Relaxed structures: Pm-3m TbHg(100) on Fm-3m MgO(100)

5 cells of TbHg(100) on 8 of MgO(100), with [02-1] along [001]; the film is strained by +1.3% and +1.3% in the plane and −1.5% along its normal. The learned potential PET-MAD placed the film on the substrate, for up to three pairs of terminations. DFT then relaxed up to 6 Å on each side of the interface, with the rest of the substrate held and the rest of the film rigid, and the same atoms of each slab alone.

The interface (20 Hg, 72 Mg, 72 O and 20 Tb atoms), relaxed in r2SCAN+rVV10:
184
Lattice="5.9181 5.9181 0 -5.9181 5.9181 0 0 0 46.08" pbc="T T F"
O 1.477 1.479 7.066
Mg -0.003 2.959 7.082
Mg 2.956 2.959 7.082
O -1.482 4.438 7.066
O 1.477 4.438 7.066
O 4.436 4.438 7.066
Mg -2.962 5.918 7.082
Mg -0.003 5.918 7.082
Mg 2.956 5.918 7.082
Mg 5.915 5.918 7.082
O -1.482 7.397 7.066
O 1.477 7.398 7.066
O 4.436 7.397 7.066
Mg -0.003 8.877 7.082
Mg 2.956 8.877 7.082
O 1.477 10.357 7.066
Mg 1.477 1.479 9.17
O -0.003 2.958 9.189
O 2.956 2.959 9.189
Mg -1.482 4.439 9.17
Mg 1.477 4.439 9.17
Mg 4.436 4.439 9.17
O -2.962 5.918 9.189
O -0.003 5.918 9.189
O 2.956 5.918 9.189
O 5.915 5.918 9.189
Mg -1.482 7.397 9.17
Mg 1.477 7.397 9.17
Mg 4.436 7.397 9.17
O -0.003 8.877 9.189
O 2.956 8.877 9.189
Mg 1.477 10.357 9.17
O 1.478 1.479 11.282
Mg -0.002 2.959 11.265
Mg 2.957 2.959 11.265
O -1.481 4.438 11.282
O 1.478 4.438 11.282
O 4.437 4.438 11.282
Mg -2.961 5.918 11.265
Mg -0.002 5.918 11.265
Mg 2.957 5.918 11.265
Mg 5.916 5.918 11.265
O -1.481 7.397 11.282
O 1.478 7.397 11.282
O 4.437 7.397 11.282
Mg -0.002 8.877 11.265
Mg 2.957 8.877 11.265
O 1.478 10.356 11.282
O 0 0 13.365
Mg -1.48 1.48 13.365
Mg 1.48 1.48 13.365
O -2.959 2.959 13.365
O 0 2.959 13.365
O 2.959 2.959 13.365
Mg -4.439 4.439 13.365
Mg -1.48 4.439 13.365
Mg 1.479 4.439 13.365
Mg 4.439 4.439 13.365
O -2.959 5.918 13.365
O 0 5.918 13.365
O 2.959 5.918 13.365
Mg -1.48 7.398 13.365
Mg 1.479 7.398 13.365
O 0 8.877 13.365
Mg 0 0 15.457
O -1.48 1.48 15.457
O 1.48 1.48 15.457
Mg -2.959 2.959 15.457
Mg 0 2.959 15.457
Mg 2.959 2.959 15.457
O -4.439 4.439 15.457
O -1.48 4.439 15.457
O 1.479 4.439 15.457
O 4.439 4.439 15.457
Mg -2.959 5.918 15.457
Mg 0 5.918 15.457
Mg 2.959 5.918 15.457
O -1.48 7.398 15.457
O 1.479 7.398 15.457
Mg 0 8.877 15.457
O 0 0 17.55
Mg -1.48 1.48 17.55
Mg 1.48 1.48 17.55
O -2.959 2.959 17.55
O 0 2.959 17.55
O 2.959 2.959 17.55
Mg -4.439 4.439 17.55
Mg -1.48 4.439 17.55
Mg 1.479 4.439 17.55
Mg 4.439 4.439 17.55
O -2.959 5.918 17.55
O 0 5.918 17.55
O 2.959 5.918 17.55
Mg -1.48 7.398 17.55
Mg 1.479 7.398 17.55
O 0 8.877 17.55
Mg -0.01 2.954 19.645
O 1.468 4.446 19.645
O 4.443 4.443 19.644
Mg 2.954 5.927 19.65
O -4.435 7.387 19.64
Mg -2.955 8.878 19.631
Mg 0.002 11.831 19.645
O -4.429 4.432 19.668
O -1.481 4.434 19.662
Mg -2.948 5.906 19.654
Mg -0.008 5.927 19.654
O -1.476 7.396 19.651
O 1.479 7.405 19.667
O 4.431 7.397 19.654
Mg 0.006 8.877 19.658
Mg 2.959 8.876 19.66
O -0.029 2.934 21.729
Mg 4.443 4.45 21.732
Mg 1.457 4.458 21.71
O -5.912 5.912 21.738
Mg -4.428 7.381 21.706
O -2.953 8.881 21.672
O -2.951 2.953 21.84
Mg -4.421 4.42 21.784
Mg -1.471 4.417 21.791
O -2.93 5.886 21.779
O -0.026 5.941 21.78
O 2.949 5.945 21.752
Mg -1.476 7.412 21.758
Mg 1.478 7.413 21.801
Mg 4.419 7.387 21.761
O 0.016 8.881 21.786
Mg 2.896 3.034 23.685
O 1.451 4.416 23.725
O -4.404 7.401 23.72
Mg 0.094 2.888 23.802
O 4.416 4.454 23.774
Mg -5.895 5.919 23.804
Mg 2.904 5.829 23.895
Mg -2.952 5.933 23.881
Mg 0.021 5.932 23.898
O -1.567 7.502 23.938
Mg -0.041 8.947 23.95
O -1.376 4.364 23.991
O -4.434 4.476 24.01
O 1.453 7.401 23.979
O 4.46 7.315 24.059
Mg 2.976 8.837 24.058
Tb -2.081 7.682 26.302
Tb -0.899 4.371 26.397
Tb -4.285 4.885 26.548
Tb 4.465 6.749 26.521
Tb 1.183 7.262 26.666
Hg 2.251 4.626 27.532
Hg 1.043 1.841 27.716
Hg -0.69 9.798 28.023
Hg -2.783 2.812 28.477
Hg -1.709 6.099 28.726
Tb -0.307 3.758 30.026
Tb 4.2 6.191 29.993
Tb -2.851 8.648 30.029
Tb -4.2 5.111 30.052
Tb 0.68 7.427 30.09
Hg 0.691 1.49 31.84
Hg 1.874 5.041 31.84
Hg -1.677 6.224 31.84
Hg 3.058 8.592 31.84
Hg -0.493 9.775 31.84
Tb -0.493 3.857 33.659
Tb -4.044 5.041 33.659
Tb 4.241 6.224 33.659
Tb 0.691 7.408 33.659
Tb -2.86 8.592 33.659
Hg 0.691 1.497 35.459
Hg 1.875 5.047 35.459
Hg -1.676 6.231 35.459
Hg 3.059 8.598 35.459
Hg -0.492 9.782 35.459
Tb -0.495 3.852 37.323
Tb -4.046 5.036 37.323
Tb 4.24 6.219 37.323
Tb 0.689 7.403 37.323
Tb -2.862 8.586 37.323
Hg 0.688 1.482 38.929
Hg 1.871 5.032 38.929
Hg -1.68 6.216 38.929
Hg 3.055 8.583 38.929
Hg -0.496 9.767 38.929

The strained slab of Pm-3m TbHg(100) alone (20 Hg and 20 Tb atoms), relaxed in r2SCAN+rVV10:
40
Lattice="5.9181 5.9181 0 -5.9181 5.9181 0 0 0 25.6" pbc="T T F"
Tb -0.503 3.836 6.693
Tb -4.054 5.019 6.692
Tb 4.23 6.203 6.689
Tb 0.677 7.387 6.693
Tb -2.872 8.569 6.694
Hg 0.678 1.467 8.13
Hg 1.864 5.021 8.129
Hg -1.688 6.202 8.132
Hg 3.047 8.569 8.129
Hg -0.505 9.756 8.131
Tb -0.506 3.833 10.148
Tb -4.057 5.016 10.148
Tb 4.228 6.201 10.148
Tb 0.678 7.384 10.148
Tb -2.874 8.568 10.148
Hg 0.677 1.465 11.931
Hg 1.86 5.016 11.931
Hg -1.691 6.199 11.931
Hg 3.044 8.567 11.931
Hg -0.507 9.75 11.931
Tb -0.507 3.832 13.75
Tb -4.058 5.016 13.75
Tb 4.227 6.199 13.75
Tb 0.677 7.383 13.75
Tb -2.874 8.567 13.75
Hg 0.677 1.472 15.55
Hg 1.861 5.022 15.55
Hg -1.69 6.206 15.55
Hg 3.045 8.573 15.55
Hg -0.506 9.757 15.55
Tb -0.509 3.827 17.415
Tb -4.06 5.011 17.415
Tb 4.226 6.194 17.415
Tb 0.675 7.378 17.415
Tb -2.876 8.562 17.415
Hg 0.674 1.457 19.02
Hg 1.857 5.008 19.02
Hg -1.694 6.191 19.02
Hg 3.041 8.558 19.02
Hg -0.51 9.742 19.02

The interface (20 Hg, 72 Mg, 72 O and 20 Tb atoms), relaxed in r2SCAN+rVV10:
184
Lattice="5.9181 5.9181 0 -5.9181 5.9181 0 0 0 46.08" pbc="T T F"
O 1.477 1.479 6.967
Mg -0.003 2.959 6.983
Mg 2.956 2.959 6.983
O -1.482 4.438 6.967
O 1.477 4.438 6.967
O 4.436 4.438 6.967
Mg -2.962 5.918 6.983
Mg -0.003 5.918 6.983
Mg 2.956 5.918 6.983
Mg 5.915 5.918 6.983
O -1.482 7.397 6.967
O 1.477 7.398 6.967
O 4.436 7.397 6.967
Mg -0.003 8.877 6.983
Mg 2.956 8.877 6.983
O 1.477 10.357 6.967
Mg 1.477 1.479 9.071
O -0.003 2.958 9.09
O 2.956 2.959 9.09
Mg -1.482 4.439 9.071
Mg 1.477 4.439 9.071
Mg 4.436 4.439 9.071
O -2.962 5.918 9.09
O -0.003 5.918 9.09
O 2.956 5.918 9.09
O 5.915 5.918 9.09
Mg -1.482 7.397 9.071
Mg 1.477 7.397 9.071
Mg 4.436 7.397 9.071
O -0.003 8.877 9.09
O 2.956 8.877 9.09
Mg 1.477 10.357 9.071
O 1.478 1.479 11.183
Mg -0.002 2.959 11.165
Mg 2.957 2.959 11.165
O -1.481 4.438 11.183
O 1.478 4.438 11.183
O 4.437 4.438 11.183
Mg -2.961 5.918 11.165
Mg -0.002 5.918 11.165
Mg 2.957 5.918 11.165
Mg 5.916 5.918 11.165
O -1.481 7.397 11.183
O 1.478 7.397 11.183
O 4.437 7.397 11.183
Mg -0.002 8.877 11.165
Mg 2.957 8.877 11.165
O 1.478 10.356 11.183
O 0 0 13.265
Mg -1.48 1.48 13.265
Mg 1.48 1.48 13.265
O -2.959 2.959 13.265
O 0 2.959 13.265
O 2.959 2.959 13.265
Mg -4.439 4.439 13.265
Mg -1.48 4.439 13.265
Mg 1.479 4.439 13.265
Mg 4.439 4.439 13.265
O -2.959 5.918 13.265
O 0 5.918 13.265
O 2.959 5.918 13.265
Mg -1.48 7.398 13.265
Mg 1.479 7.398 13.265
O 0 8.877 13.265
Mg 0 0 15.358
O -1.48 1.48 15.358
O 1.48 1.48 15.358
Mg -2.959 2.959 15.358
Mg 0 2.959 15.358
Mg 2.959 2.959 15.358
O -4.439 4.439 15.358
O -1.48 4.439 15.358
O 1.479 4.439 15.358
O 4.439 4.439 15.358
Mg -2.959 5.918 15.358
Mg 0 5.918 15.358
Mg 2.959 5.918 15.358
O -1.48 7.398 15.358
O 1.479 7.398 15.358
Mg 0 8.877 15.358
O 0 0 17.45
Mg -1.48 1.48 17.45
Mg 1.48 1.48 17.45
O -2.959 2.959 17.45
O 0 2.959 17.45
O 2.959 2.959 17.45
Mg -4.439 4.439 17.45
Mg -1.48 4.439 17.45
Mg 1.479 4.439 17.45
Mg 4.439 4.439 17.45
O -2.959 5.918 17.45
O 0 5.918 17.45
O 2.959 5.918 17.45
Mg -1.48 7.398 17.45
Mg 1.479 7.398 17.45
O 0 8.877 17.45
O -1.481 4.437 19.55
O 1.481 4.439 19.549
Mg -0.001 5.918 19.549
Mg 0 0 19.553
O -1.478 1.479 19.552
Mg -2.96 2.959 19.551
Mg 0.001 2.958 19.55
Mg 2.959 2.959 19.551
O 4.439 4.44 19.553
Mg -2.961 5.917 19.551
Mg 2.96 5.919 19.551
O -4.438 7.396 19.552
O -1.481 7.398 19.551
O 1.479 7.399 19.551
Mg -0.001 8.879 19.552
O 1.478 10.357 19.553
O 0.004 2.954 21.647
Mg -1.482 4.435 21.649
Mg 1.483 4.438 21.648
O -0.002 5.919 21.638
Mg -1.476 1.481 21.657
O 2.961 2.961 21.652
Mg 4.438 4.442 21.659
O -5.917 5.915 21.668
O -2.966 5.913 21.654
O 2.964 5.921 21.651
Mg -4.435 7.394 21.658
Mg -1.484 7.399 21.652
Mg 1.479 7.401 21.651
O -0.004 8.884 21.657
O 2.957 8.877 21.653
Mg 1.477 10.354 21.659
Mg 0.015 2.976 23.74
O -1.48 4.435 23.746
O 1.481 4.44 23.743
Mg -0.005 5.911 23.718
Mg 2.936 5.931 23.747
Mg 0 0.007 23.778
O -1.473 1.486 23.779
Mg -2.951 2.954 23.758
Mg 2.956 2.964 23.757
O 4.432 4.448 23.797
Mg -2.942 5.908 23.754
O -4.43 7.392 23.782
O -1.483 7.398 23.753
O 1.477 7.398 23.751
Mg -0.011 8.856 23.76
O 1.474 10.347 23.804
Hg -1.002 2.51 26.639
Hg 3.817 4.897 26.608
Hg -3.36 7.281 26.629
Hg 1.377 9.687 26.597
Hg 0.2 6.122 26.706
Tb 1.406 3.741 28.265
Tb -2.168 4.886 28.284
Tb -5.699 6.101 28.334
Tb 2.567 7.291 28.289
Tb -0.997 8.476 28.309
Hg 0.199 6.093 30.139
Hg -0.967 2.557 30.153
Hg 3.741 4.929 30.163
Hg -3.341 7.281 30.157
Hg 1.386 9.639 30.169
Tb 1.387 3.733 31.873
Tb -2.164 4.917 31.873
Tb -5.715 6.1 31.873
Tb 2.571 7.284 31.873
Tb -0.98 8.468 31.873
Hg -0.98 2.55 33.693
Hg 3.754 4.917 33.693
Hg 0.203 6.1 33.693
Hg -3.347 7.284 33.693
Hg 1.387 9.651 33.693
Tb 1.388 3.73 35.469
Tb -2.163 4.913 35.469
Tb -5.714 6.097 35.469
Tb 2.571 7.281 35.469
Tb -0.979 8.464 35.469
Hg -0.98 2.554 37.436
Hg 3.755 4.921 37.436
Hg 0.204 6.105 37.436
Hg -3.347 7.288 37.436
Hg 1.387 9.656 37.436
Tb 1.387 3.73 39.038
Tb -2.163 4.914 39.038
Tb -5.714 6.097 39.038
Tb 2.571 7.281 39.038
Tb -0.98 8.465 39.038

The strained slab of Pm-3m TbHg(100) alone (20 Hg and 20 Tb atoms), relaxed in r2SCAN+rVV10:
40
Lattice="5.9181 5.9181 0 -5.9181 5.9181 0 0 0 25.6" pbc="T T F"
Hg -0.988 2.549 6.623
Hg 3.747 4.916 6.623
Hg 0.196 6.1 6.623
Hg -3.355 7.283 6.623
Hg 1.379 9.651 6.623
Tb 1.38 3.733 8.259
Tb -2.171 4.916 8.259
Tb -5.722 6.1 8.259
Tb 2.563 7.284 8.259
Tb -0.988 8.467 8.259
Hg -0.988 2.552 10.113
Hg 3.747 4.92 10.113
Hg 0.196 6.103 10.113
Hg -3.355 7.287 10.113
Hg 1.38 9.654 10.113
Tb 1.38 3.736 11.85
Tb -2.171 4.919 11.85
Tb -5.722 6.103 11.85
Tb 2.563 7.286 11.85
Tb -0.988 8.47 11.85
Hg -0.988 2.552 13.669
Hg 3.747 4.919 13.669
Hg 0.196 6.103 13.669
Hg -3.355 7.286 13.669
Hg 1.38 9.654 13.669
Tb 1.38 3.732 15.445
Tb -2.17 4.916 15.445
Tb -5.721 6.099 15.445
Tb 2.564 7.283 15.445
Tb -0.987 8.466 15.445
Hg -0.987 2.556 17.413
Hg 3.747 4.924 17.413
Hg 0.196 6.107 17.413
Hg -3.355 7.291 17.413
Hg 1.38 9.658 17.413
Tb 1.38 3.732 19.015
Tb -2.171 4.916 19.015
Tb -5.722 6.1 19.015
Tb 2.564 7.283 19.015
Tb -0.987 8.467 19.015
